Relaxed crystal structures

ZrNbN (P4/nmm), relaxed in PBEsol:
{"group": "P4/nmm", "origin": 2, "cell": {"a": 3.291, "c": 7.828}, "sites": [["Zr", "2c", 0.25, 0.25, 0.1414], ["Nb", "2c", 0.25, 0.25, 0.5883], ["N", "2c", 0.25, 0.25, 0.8599]]}

ZrAgZn (P63/mmc), relaxed in r2SCAN:
{"group": "P6_3/mmc", "cell": {"a": 4.622, "c": 5.715}, "sites": [["Zr", "2a", 0, 0, 0], ["Ag", "2c", "1/3", "2/3", 0.25], ["Zn", "2d", "1/3", "2/3", 0.75]]}

ZrAgZn (P4/nmm), relaxed in r2SCAN:
{"group": "P4/nmm", "origin": 2, "cell": {"a": 3.007, "c": 11.857}, "sites": [["Zr", "2c", 0.25, 0.25, 0.7668], ["Ag", "2c", 0.25, 0.25, 0.4173], ["Zn", "2c", 0.25, 0.25, 0.065]]}

CaZr2Ir2 (I4/mmm), relaxed in r2SCAN:
{"group": "I4/mmm", "cell": {"a": 3.389, "c": 17.334}, "sites": [["Ca", "2a", 0, 0, 0], ["Zr", "4e", 0, 0, 0.1902], ["Ir", "4e", 0, 0, 0.3854]]}

MgZr2Ir2 (I4/mmm), relaxed in r2SCAN:
{"group": "I4/mmm", "cell": {"a": 3.295, "c": 16.214}, "sites": [["Mg", "2a", 0, 0, 0], ["Zr", "4e", 0, 0, 0.1867], ["Ir", "4e", 0, 0, 0.4039]]}
